Relaxed surfaces of UPt4Au (F-43m)

Miller indices refer to the conventional cell with roughly a = 7.5 Å. A slab's termination, or an adsorbate's site, needn't be the most stable one. Unless it was free, the lattice is the bulk crystal's, which may come from another functional.

A (111) slab (2 Au, 8 Pt and 2 U atoms), relaxed in RPBE with the first 6 atoms held:
12
Lattice="5.3607 0 0 -2.6804 4.6425 0 0 0 22.5351" pbc="T T F"
Au 0 0 6.606
Pt 0 3.095 6.948
U 2.68 1.548 7.724
Pt 0 1.543 9.198
Pt -1.344 3.871 9.198
Pt 1.344 3.871 9.198
Au 2.68 1.548 10.81
Pt 0 0 11.38
U 0 3.095 11.973
Pt 1.359 0.785 13.535
Pt 4.001 0.785 13.535
Pt 2.68 3.073 13.535

A (111) slab with H added as an adsorbate (2 Au, 1 H, 8 Pt and 2 U atoms), relaxed in RPBE with the first 6 atoms held:
13
Lattice="5.3607 0 0 -2.6804 4.6425 0 0 0 22.5351" pbc="T T F"
Pt 1.359 0.785 6.508
Pt 4.001 0.785 6.508
Pt 2.68 3.073 6.508
U 0 3.095 8.104
Pt 0 0 8.656
Au 2.68 1.548 9.198
Pt -0.001 1.55 10.841
Pt -1.338 3.867 10.841
Pt 1.337 3.867 10.841
U 2.679 1.547 12.328
Pt -0.001 3.094 13.175
Au 2.678 4.641 13.43
H -0.004 3.092 14.764

A (111) slab with CO added as an adsorbate (2 Au, 1 C, 1 O, 8 Pt and 2 U atoms), relaxed in RPBE with the first 6 atoms held:
14
Lattice="5.3607 0 0 -2.6804 4.6425 0 0 0 22.5351" pbc="T T F"
Pt 1.359 0.785 6.508
Pt 4.001 0.785 6.508
Pt 2.68 3.073 6.508
U 0 3.095 8.104
Pt 0 0 8.656
Au 2.68 1.548 9.198
Pt 0 1.553 10.859
Pt -1.336 3.866 10.859
Pt 1.336 3.866 10.859
U 2.68 1.547 12.26
Pt 0 3.095 13.234
Au 5.36 0 13.382
C -0.001 3.094 15.101
O -0.001 3.094 16.261

A (111) slab (2 Au, 8 Pt and 2 U atoms), relaxed in RPBE with the first 6 atoms held:
12
Lattice="5.3607 0 0 -2.6804 4.6425 0 0 0 22.5351" pbc="T T F"
Pt 1.359 0.785 6.508
Pt 4.001 0.785 6.508
Pt 2.68 3.073 6.508
U 0 3.095 8.104
Pt 0 0 8.656
Au 2.68 1.548 9.198
Pt 0 1.545 10.837
Pt -1.342 3.87 10.837
Pt 1.342 3.87 10.837
U 2.68 1.547 12.309
Pt 0 3.095 13.089
Au 0 0 13.43
